Relaxed crystal structures

ScTiZn2 (Fm-3m), relaxed in PBE:
{"group": "Fm-3m", "cell": {"a": 6.503}, "sites": [["Sc", "4a", 0, 0, 0], ["Ti", "4b", 0.5, 0.5, 0.5], ["Zn", "8c", 0.25, 0.25, 0.25]]}

Ti4AuZn3 (Im-3m), relaxed in PBE:
{"group": "Im-3m", "cell": {"a": 6.368}, "sites": [["Au", "2a", 0, 0, 0], ["Zn", "6b", 0, 0.5, 0.5], ["Ti", "8c", 0.25, 0.25, 0.25]]}

ScTi2Zn2 (I4/mmm), relaxed in PBE:
{"group": "I4/mmm", "cell": {"a": 3.098, "c": 17.961}, "sites": [["Sc", "2a", 0, 0, 0], ["Ti", "4e", 0, 0, 0.2008], ["Zn", "4e", 0, 0, 0.3943]]}

ScTi2VZn2 (P4/mmm), relaxed in PBE:
{"group": "P4/mmm", "cell": {"a": 3.177, "c": 9.861}, "sites": [["V", "1a", 0, 0, 0], ["Ti", "2h", 0.5, 0.5, 0.1491], ["Zn", "2g", 0, 0, 0.3126], ["Sc", "1d", 0.5, 0.5, 0.5]]}

ScTi2NbZn2 (P4/mmm), relaxed in PBE:
{"group": "P4/mmm", "cell": {"a": 3.279, "c": 9.734}, "sites": [["Nb", "1a", 0, 0, 0], ["Ti", "2h", 0.5, 0.5, 0.1588], ["Zn", "2g", 0, 0, 0.3168], ["Sc", "1d", 0.5, 0.5, 0.5]]}
